Relaxed structures from a DFT study of C2H4 adsorbed on bare W(110)

They can include metastable forms and reference structures, such as a clean host or a free molecule. Learned potentials proposed many of the starting structures, and made any amorphous part.

A slab (C2H4W64), relaxed in r2SCAN+rVV10 with the first 32 atoms held:
70
Lattice="10.9511 0 0 -3.6504 10.3248 0 0 0 28" pbc="T T F"
W 0.913 1.291 5
W 3.65 1.291 5
W 6.388 1.291 5
W 9.126 1.291 5
W 0 3.872 5
W 2.738 3.872 5
W 5.476 3.872 5
W 8.213 3.872 5
W -0.913 6.453 5
W 1.825 6.453 5
W 4.563 6.453 5
W 7.301 6.453 5
W -1.825 9.034 5
W 0.913 9.034 5
W 3.65 9.034 5
W 6.388 9.034 5
W 0 0 7.235
W 2.738 0 7.235
W 5.476 0 7.235
W 8.213 0 7.235
W -0.913 2.581 7.235
W 1.825 2.581 7.235
W 4.563 2.581 7.235
W 7.301 2.581 7.235
W -1.825 5.162 7.235
W 0.913 5.162 7.235
W 3.65 5.162 7.235
W 6.388 5.162 7.235
W -2.738 7.744 7.235
W 0 7.744 7.235
W 2.738 7.744 7.235
W 5.476 7.744 7.235
W 0.916 1.285 9.481
W 3.652 1.286 9.469
W 6.389 1.294 9.476
W 9.127 1.29 9.482
W -0.014 3.862 9.461
W 2.731 3.874 9.493
W 5.469 3.88 9.483
W 8.21 3.874 9.478
W -0.908 6.447 9.487
W 1.829 6.448 9.482
W 4.563 6.454 9.49
W 7.301 6.453 9.477
W -1.818 9.027 9.48
W 0.916 9.025 9.48
W 3.669 9.049 9.455
W 6.395 9.033 9.48
W 5.468 0.015 11.627
W 8.223 0 11.629
W 1.831 2.546 11.624
W -0.9 2.598 11.63
W 4.551 2.571 11.646
W 7.306 2.583 11.638
W -1.821 5.166 11.642
W 6.383 5.159 11.649
W -2.726 7.738 11.642
W 5.474 7.732 11.642
W 2.757 7.78 11.635
W -3.647 10.319 11.642
W -0.89 10.295 11.643
W 3.673 5.109 11.717
W 0.939 5.161 11.708
W 0.008 7.724 11.681
C 1.512 6.854 13.387
C 2.057 5.452 13.548
H 2.385 7.589 13.595
H 3.17 5.477 13.759
H 0.758 7.168 14.12
H 1.637 4.829 14.339

A slab (C2H4W64), relaxed in r2SCAN+rVV10 with the first 32 atoms held:
70
Lattice="10.9511 0 0 -3.6504 10.3248 0 0 0 28" pbc="T T F"
W 0.913 1.291 5
W 3.65 1.291 5
W 6.388 1.291 5
W 9.126 1.291 5
W 0 3.872 5
W 2.738 3.872 5
W 5.476 3.872 5
W 8.213 3.872 5
W -0.913 6.453 5
W 1.825 6.453 5
W 4.563 6.453 5
W 7.301 6.453 5
W -1.825 9.034 5
W 0.913 9.034 5
W 3.65 9.034 5
W 6.388 9.034 5
W 0 0 7.235
W 2.738 0 7.235
W 5.476 0 7.235
W 8.213 0 7.235
W -0.913 2.581 7.235
W 1.825 2.581 7.235
W 4.563 2.581 7.235
W 7.301 2.581 7.235
W -1.825 5.162 7.235
W 0.913 5.162 7.235
W 3.65 5.162 7.235
W 6.388 5.162 7.235
W -2.738 7.744 7.235
W 0 7.744 7.235
W 2.738 7.744 7.235
W 5.476 7.744 7.235
W 0.913 1.287 9.476
W 3.65 1.295 9.469
W 6.385 1.296 9.481
W 9.125 1.291 9.482
W -0.018 3.857 9.455
W 2.735 3.88 9.48
W 5.469 3.878 9.48
W 8.207 3.873 9.48
W -0.912 6.452 9.49
W 1.822 6.458 9.482
W 4.559 6.459 9.487
W 7.301 6.453 9.477
W -1.817 9.026 9.484
W 0.92 9.031 9.493
W 3.665 9.044 9.461
W 6.392 9.032 9.477
W 2.75 0.01 11.646
W 5.471 0.035 11.625
W 1.834 2.566 11.627
W 4.541 2.61 11.643
W 7.298 2.586 11.642
W 10.03 2.581 11.629
W 0.894 5.126 11.635
W -1.822 5.173 11.642
W 6.377 5.168 11.643
W -2.731 7.746 11.649
W 5.473 7.74 11.642
W 4.552 10.308 11.63
W 7.296 10.323 11.638
W 3.643 5.181 11.681
W 2.713 7.745 11.708
W -0.021 7.796 11.717
C 2.144 6.05 13.386
C 1.6 7.454 13.549
H 1.269 5.318 13.595
H 0.488 7.429 13.764
H 2.898 5.732 14.117
H 2.025 8.075 14.338

A slab (C2H4W64), relaxed in rev-vdW-DF2 with the first 32 atoms held:
70
Lattice="10.9873 0 0 -3.6624 10.3589 0 0 0 28.0924" pbc="T T F"
W 0.916 1.295 5.016
W 3.662 1.295 5.016
W 6.409 1.295 5.016
W 9.156 1.295 5.016
W 0 3.885 5.016
W 2.747 3.885 5.016
W 5.494 3.885 5.016
W 8.24 3.885 5.016
W -0.916 6.474 5.016
W 1.831 6.474 5.016
W 4.578 6.474 5.016
W 7.325 6.474 5.016
W -1.831 9.064 5.016
W 0.916 9.064 5.016
W 3.662 9.064 5.016
W 6.409 9.064 5.016
W 0 0 7.259
W 2.747 0 7.259
W 5.494 0 7.259
W 8.24 0 7.259
W -0.916 2.59 7.259
W 1.831 2.59 7.259
W 4.578 2.59 7.259
W 7.325 2.59 7.259
W -1.831 5.179 7.259
W 0.916 5.179 7.259
W 3.662 5.179 7.259
W 6.409 5.179 7.259
W -2.747 7.77 7.259
W 0 7.77 7.259
W 2.747 7.77 7.259
W 5.494 7.77 7.259
W 0.916 1.292 9.503
W 3.661 1.299 9.497
W 6.406 1.301 9.507
W 9.155 1.295 9.51
W -0.019 3.869 9.481
W 2.744 3.893 9.507
W 5.487 3.891 9.508
W 8.234 3.887 9.507
W -0.914 6.474 9.517
W 1.828 6.479 9.507
W 4.575 6.48 9.512
W 7.325 6.475 9.505
W -1.823 9.055 9.512
W 0.923 9.061 9.519
W 3.678 9.074 9.487
W 6.414 9.062 9.505
W 2.759 0.011 11.679
W 5.491 0.037 11.655
W 1.839 2.573 11.66
W 4.557 2.62 11.677
W 7.322 2.595 11.675
W 10.061 2.587 11.662
W 0.895 5.144 11.662
W -1.831 5.187 11.674
W 3.659 5.197 11.71
W 6.396 5.186 11.675
W -2.74 7.77 11.682
W -0.021 7.824 11.747
W 2.72 7.767 11.732
W 5.489 7.766 11.673
W 4.568 10.344 11.663
W 7.321 10.357 11.671
C 2.152 6.065 13.422
H 1.281 5.318 13.635
C 1.605 7.471 13.582
H 0.486 7.449 13.803
H 2.92 5.751 14.153
H 2.037 8.106 14.37

A slab (C2H4W64), relaxed in vdW-DF2 with the first 32 atoms held:
70
Lattice="11.2424 0 0 -3.7475 10.5994 0 0 0 28.7448" pbc="T T F"
W 0.937 1.325 5.133
W 3.747 1.325 5.133
W 6.558 1.325 5.133
W 9.369 1.325 5.133
W 0 3.975 5.133
W 2.811 3.975 5.133
W 5.622 3.975 5.133
W 8.431 3.975 5.133
W -0.937 6.625 5.133
W 1.873 6.625 5.133
W 4.684 6.625 5.133
W 7.495 6.625 5.133
W -1.874 9.274 5.133
W 0.937 9.274 5.133
W 3.747 9.274 5.133
W 6.558 9.274 5.133
W 0 0 7.428
W 2.811 0 7.428
W 5.622 0 7.428
W 8.431 0 7.428
W -0.937 2.65 7.428
W 1.873 2.65 7.428
W 4.684 2.65 7.428
W 7.495 2.65 7.428
W -1.874 5.299 7.428
W 0.937 5.299 7.428
W 3.747 5.299 7.428
W 6.558 5.299 7.428
W -2.811 7.95 7.428
W 0 7.95 7.428
W 2.811 7.95 7.428
W 5.622 7.95 7.428
W 0.937 1.321 9.727
W 3.746 1.329 9.72
W 6.554 1.332 9.731
W 9.368 1.326 9.734
W -0.017 3.962 9.709
W 2.809 3.983 9.731
W 5.613 3.983 9.732
W 8.426 3.976 9.732
W -0.935 6.625 9.743
W 1.872 6.628 9.739
W 4.679 6.633 9.737
W 7.494 6.625 9.729
W -1.865 9.265 9.736
W 0.946 9.269 9.746
W 3.764 9.284 9.71
W 6.563 9.273 9.728
W 5.622 0.042 11.927
W 1.879 2.627 11.933
W 10.292 2.645 11.939
W -1.873 5.304 11.947
W 0.911 5.253 11.941
W 6.541 5.307 11.948
W 5.612 7.948 11.945
W 4.675 10.585 11.937
W 7.491 10.596 11.946
W 2.825 0.013 11.953
W 4.66 2.682 11.951
W 7.492 2.657 11.951
W 3.743 5.312 11.984
W -2.802 7.949 11.954
W -0.026 8.011 12.014
W 2.786 7.959 12.023
C 2.213 6.18 13.811
H 1.36 5.467 14.024
C 1.72 7.61 13.961
H 0.634 7.647 14.209
H 3.005 5.873 14.501
H 2.22 8.233 14.705

A slab (C2H4W64), relaxed in RPBE with the first 32 atoms held:
70
Lattice="11.0749 0 0 -3.6916 10.4415 0 0 0 28.3164" pbc="T T F"
W 0.923 1.306 5.057
W 3.691 1.306 5.057
W 6.46 1.306 5.057
W 9.229 1.306 5.057
W 0 3.916 5.057
W 2.769 3.916 5.057
W 5.538 3.916 5.057
W 8.306 3.916 5.057
W -0.923 6.526 5.057
W 1.846 6.526 5.057
W 4.615 6.526 5.057
W 7.383 6.526 5.057
W -1.846 9.136 5.057
W 0.923 9.136 5.057
W 3.691 9.136 5.057
W 6.46 9.136 5.057
W 0 0 7.317
W 2.769 0 7.317
W 5.538 0 7.317
W 8.306 0 7.317
W -0.923 2.61 7.317
W 1.846 2.61 7.317
W 4.615 2.61 7.317
W 7.384 2.61 7.317
W -1.846 5.22 7.317
W 0.923 5.22 7.317
W 3.691 5.22 7.317
W 6.46 5.22 7.317
W -2.769 7.831 7.317
W 0 7.831 7.317
W 2.769 7.831 7.317
W 5.538 7.831 7.317
W 0.923 1.302 9.582
W 3.691 1.309 9.575
W 6.457 1.312 9.586
W 9.228 1.305 9.588
W -0.018 3.9 9.561
W 2.765 3.924 9.586
W 5.53 3.923 9.587
W 8.3 3.917 9.586
W -0.921 6.525 9.596
W 1.843 6.531 9.588
W 4.61 6.533 9.593
W 7.383 6.526 9.584
W -1.837 9.127 9.591
W 0.932 9.133 9.6
W 3.707 9.146 9.567
W 6.465 9.134 9.583
W 5.535 0.036 11.747
W 2.781 0.011 11.771
W 1.854 2.594 11.752
W 4.593 2.641 11.768
W 7.38 2.616 11.766
W 10.142 2.609 11.753
W -1.844 5.231 11.766
W 0.905 5.186 11.76
W 3.684 5.24 11.805
W 6.448 5.227 11.767
W -2.761 7.833 11.774
W 2.738 7.826 11.839
W 5.533 7.828 11.766
W -0.019 7.886 11.842
W 4.603 10.425 11.754
W 7.379 10.439 11.762
C 2.167 6.118 13.55
H 1.292 5.378 13.749
C 1.622 7.53 13.711
H 0.507 7.508 13.93
H 2.925 5.798 14.286
H 2.055 8.161 14.498
